Relaxed point defects in MgB9N (R-3m)

Each is one defect in a periodic cell, named by the atoms that it adds and removes. Nearby atoms may have rearranged, and its site needn't be the most stable one. Unless it was free, the lattice is the bulk crystal's, which may come from another functional.

Fe in place of one B atom (B71FeMg8N8, charge -2, atomic moments summing to 0.8 μB), loosely relaxed in r2SCAN:
88
Lattice="-5.4778 -3.1626 6.6623 0 6.3252 6.6623 -5.4778 3.1626 -6.6623" pbc="T T T"
B -6.376 2.662 -5.313
B -4.615 2.697 -5.284
B -5.533 4.225 -5.324
B -7.355 2.094 -4.064
B -3.627 2.169 -4.023
B -5.571 5.37 -4.047
Mg -5.486 3.258 -2.739
B -6.16 5.695 -2.395
N -5.482 3.157 -0.652
B -5.48 1.677 -0.341
B -6.768 3.88 -0.27
B -4.175 3.895 -0.334
B -6.939 0.841 0.311
B -4.03 0.824 0.288
B -1.47 0.822 0.276
B -9.516 0.857 0.335
B -2.725 3.049 0.294
B -8.241 3.064 0.344
B -4.173 5.574 0.297
B -6.766 5.571 0.355
B -5.473 7.816 0.354
N -2.756 1.542 0.581
N -8.226 1.582 0.682
N -5.472 6.322 0.656
B -6.362 -0.509 1.335
B -4.592 -0.51 1.337
B -5.477 1.024 1.33
B -3.621 4.227 1.344
B -9.168 4.255 1.345
B -8.235 5.773 1.347
B -2.731 5.793 1.331
B -7.382 4.227 1.388
Fe -1.613 4.122 1.577
B -4.68 3.704 2.548
B -2.809 6.961 2.54
B -7.359 -1.077 2.585
B -3.609 -1.078 2.6
Mg -2.686 1.981 2.624
B -5.478 2.171 2.58
B -6.413 3.645 2.636
B -10.199 3.716 2.611
B -8.234 6.902 2.598
Mg -5.487 6.336 2.725
Mg -8.179 1.536 2.794
B -1.016 3.698 3.18
Mg -2.915 4.867 3.848
Mg -5.43 -0.016 3.852
Mg -8.308 4.72 3.914
B -2.728 -0.574 4.045
B -9.975 2.579 3.994
B -6.344 2.647 4.047
B -4.603 2.67 4.018
B -5.484 4.166 4.035
B -7.347 7.401 4.031
B -3.614 7.412 4.031
B -8.21 -0.569 4.055
B -10.775 4.062 4.254
B -8.181 0.535 5.305
B -2.718 0.54 5.317
B -9.031 2.055 5.278
B -7.295 2.077 5.291
B -3.581 2.092 5.27
B -5.483 5.307 5.289
B -6.371 6.84 5.291
B -4.602 6.836 5.284
B -1.804 2.041 5.373
N -5.448 -0.017 5.922
N -2.73 4.737 5.977
N -8.217 4.757 6.001
B -5.475 -1.488 6.294
B -6.741 0.734 6.306
B -4.188 0.738 6.298
B -8.2 3.256 6.316
B -2.721 3.252 6.323
B -6.934 5.491 6.324
B -4.021 5.486 6.318
B -1.444 5.472 6.327
B -9.488 5.504 6.382
B -6.743 2.431 6.944
B -4.188 2.438 6.937
B -5.468 4.662 6.955
N -5.451 3.198 7.244
Mg -5.77 2.937 9.301
B -7.357 4.237 10.68
B -3.611 4.23 10.704
B -6.349 3.634 11.929
B -5.418 2.115 12.03
B -4.576 3.662 11.972

Fe in place of one B atom (B71FeMg8N8, atomic moments summing to 0.9 μB), loosely relaxed in r2SCAN:
88
Lattice="-5.4778 -3.1626 6.6623 0 6.3252 6.6623 -5.4778 3.1626 -6.6623" pbc="T T T"
B -6.393 2.64 -5.311
B -4.625 2.65 -5.289
B -5.553 4.173 -5.292
B -7.365 2.087 -4.059
B -5.512 5.329 -4.052
B -3.609 2.086 -4.049
Mg -5.489 3.157 -2.763
N -5.461 3.162 -0.675
B -5.412 1.671 -0.385
B -6.763 3.88 -0.306
B -4.187 3.907 -0.337
B -3.998 0.829 0.3
B -1.474 0.83 0.311
Fe -7.121 0.969 0.268
B -2.737 3.063 0.312
B -6.761 5.579 0.33
B -4.195 5.582 0.31
B -5.479 7.808 0.329
B -9.596 0.859 0.377
B -8.282 3.127 0.377
N -2.736 1.581 0.642
N -5.477 6.322 0.662
N -8.536 1.756 0.916
B -6.34 -0.529 1.331
B -4.575 -0.519 1.336
B -5.44 1.014 1.325
B -3.624 4.232 1.337
B -1.858 4.234 1.349
B -2.739 5.767 1.335
B -9.127 4.299 1.375
B -7.345 4.257 1.373
B -8.219 5.795 1.352
B -7.335 -1.079 2.579
B -3.617 -1.075 2.614
B -5.472 2.148 2.579
B -10.111 3.684 2.61
B -6.35 3.662 2.613
B -4.605 3.653 2.58
B -0.894 3.677 2.627
B -8.228 6.914 2.607
B -2.728 6.906 2.58
Mg -2.74 1.579 2.724
Mg -5.474 6.322 2.758
Mg -8.203 1.568 2.915
Mg -5.456 -0.012 3.91
Mg -8.212 4.758 3.906
Mg -2.784 4.768 3.909
B -8.199 -0.592 4.048
B -4.586 2.642 4.028
B -10.094 2.664 4.041
B -6.326 2.651 4.048
B -5.438 4.144 4.035
B -7.333 7.399 4.039
B -3.567 7.378 4.034
B -2.74 -0.577 4.067
B -0.879 2.663 4.07
B -6.281 6.793 5.217
B -2.752 0.547 5.332
B -8.209 0.552 5.303
B -9.099 2.092 5.296
B -7.324 2.089 5.301
B -3.621 2.092 5.304
B -1.855 2.073 5.319
B -5.429 5.272 5.268
B -4.54 6.805 5.264
N -5.482 0.002 6.01
N -8.21 4.738 5.995
N -2.717 4.732 5.986
B -5.513 -1.483 6.339
B -6.763 0.743 6.34
B -4.215 0.77 6.345
B -8.214 3.257 6.327
B -2.731 3.26 6.333
B -6.899 5.445 6.292
B -4.001 5.474 6.324
B -1.451 5.479 6.333
B -9.486 5.498 6.357
B -6.761 2.419 6.975
B -4.199 2.439 6.976
B -5.462 4.632 6.968
N -5.482 3.158 7.311
Mg -5.477 3.159 9.393
B -5.484 1.009 10.732
B -7.318 4.234 10.688
B -3.606 4.244 10.732
B -5.463 2.145 11.983
B -6.361 3.67 11.965
B -4.589 3.687 11.992

Fe in place of one B atom (B71FeMg8N8, charge +2, atomic moments summing to 1 μB), loosely relaxed in r2SCAN:
88
Lattice="-5.4778 -3.1626 6.6623 0 6.3252 6.6623 -5.4778 3.1626 -6.6623" pbc="T T T"
B -6.379 2.631 -5.312
B -4.617 2.655 -5.293
B -5.538 4.174 -5.283
B -3.609 2.102 -4.056
B -7.34 2.08 -4.044
B -5.5 5.327 -4.046
Mg -5.484 3.188 -2.758
N -5.459 3.151 -0.661
B -5.383 1.69 -0.37
B -6.753 3.884 -0.312
B -4.18 3.905 -0.325
B -3.969 0.818 0.299
B -1.464 0.833 0.313
B -9.597 0.851 0.342
Fe -7.128 0.986 0.322
B -8.279 3.148 0.342
B -2.735 3.061 0.318
B -6.757 5.584 0.33
B -4.195 5.579 0.316
B -5.473 7.804 0.328
N -2.728 1.578 0.645
N -5.473 6.322 0.649
N -8.566 1.785 0.842
B -6.285 -0.589 1.341
B -4.537 -0.533 1.341
B -3.626 4.224 1.345
B -5.395 0.977 1.359
B -1.857 4.231 1.362
B -9.125 4.292 1.378
B -7.344 4.257 1.371
B -8.212 5.793 1.35
B -2.743 5.764 1.35
B -7.347 -1.066 2.574
B -3.594 -1.08 2.622
B -5.504 2.136 2.594
B -4.616 3.638 2.571
B -10.104 3.679 2.61
B -6.364 3.652 2.606
B -0.888 3.671 2.628
B -8.218 6.903 2.613
B -2.742 6.911 2.582
Mg -2.711 1.601 2.732
Mg -5.458 6.317 2.723
Mg -8.263 1.615 2.953
Mg -5.464 -0.018 3.935
Mg -2.758 4.739 3.894
Mg -8.231 4.75 3.913
B -8.195 -0.573 4.048
B -4.597 2.644 4.028
B -5.46 4.146 4.019
B -3.585 7.41 4.032
B -2.73 -0.575 4.064
B -6.34 2.647 4.058
B -10.09 2.665 4.056
B -0.869 2.661 4.073
B -7.341 7.393 4.061
B -6.302 6.774 5.242
B -8.207 0.554 5.311
B -2.755 0.559 5.309
B -9.098 2.09 5.308
B -7.324 2.091 5.315
B -3.619 2.102 5.291
B -1.855 2.075 5.311
B -5.414 5.273 5.263
B -4.535 6.799 5.277
N -5.481 0.003 6.029
N -8.196 4.736 6.016
N -2.708 4.734 5.979
B -5.519 -1.477 6.311
B -4.223 0.779 6.32
B -8.214 3.249 6.346
B -2.727 3.261 6.334
B -6.878 5.38 6.302
B -3.984 5.468 6.318
B -1.444 5.478 6.332
B -6.763 0.742 6.355
B -9.478 5.489 6.352
B -6.764 2.412 6.988
B -4.195 2.434 6.972
B -5.434 4.599 6.969
N -5.476 3.146 7.314
Mg -5.484 3.121 9.398
B -5.472 1.007 10.73
B -7.327 4.245 10.69
B -3.609 4.244 10.726
B -5.455 2.149 11.975
B -6.366 3.665 11.953
B -4.598 3.694 11.971
